Relaxed surfaces of KAlGe (P4/nmm)

Miller indices refer to the conventional cell with roughly a = 4.2 Å, c = 8.2 Å. A slab's termination, or an adsorbate's site, needn't be the most stable one. Unless it was free, the lattice is the bulk crystal's, which may come from another functional.

A (001) slab (2 Al, 2 Ge and 2 K atoms), relaxed in RPBE:
6
Lattice="4.3711 0 0 0 4.3711 0 0 0 21.4721" pbc="T T F"
K 3.278 3.278 7.749
Ge 1.093 1.093 9.182
Al 3.278 1.093 10.736
Al 1.093 3.278 10.736
Ge 3.278 3.278 12.29
K 1.093 1.093 13.723

A (001) slab with O added as an adsorbate (4 Al, 4 Ge, 4 K and 1 O atoms), relaxed in RPBE with the first 8 atoms held:
13
Lattice="4.3711 4.3711 0 -4.3711 4.3711 0 0 0 21.4721" pbc="T T F"
K -1.093 3.278 6.499
K 3.278 3.278 6.499
Ge 1.093 1.093 7.932
Ge 1.093 5.464 7.932
Al -1.093 1.093 9.486
Al -3.278 3.278 9.486
Al 1.093 3.278 9.486
Al -1.093 5.464 9.486
Ge 3.272 3.278 10.993
Ge -1.098 3.278 11.056
K 1.073 1.08 12.676
K 1.073 5.477 12.676
O -1.071 7.649 12.799
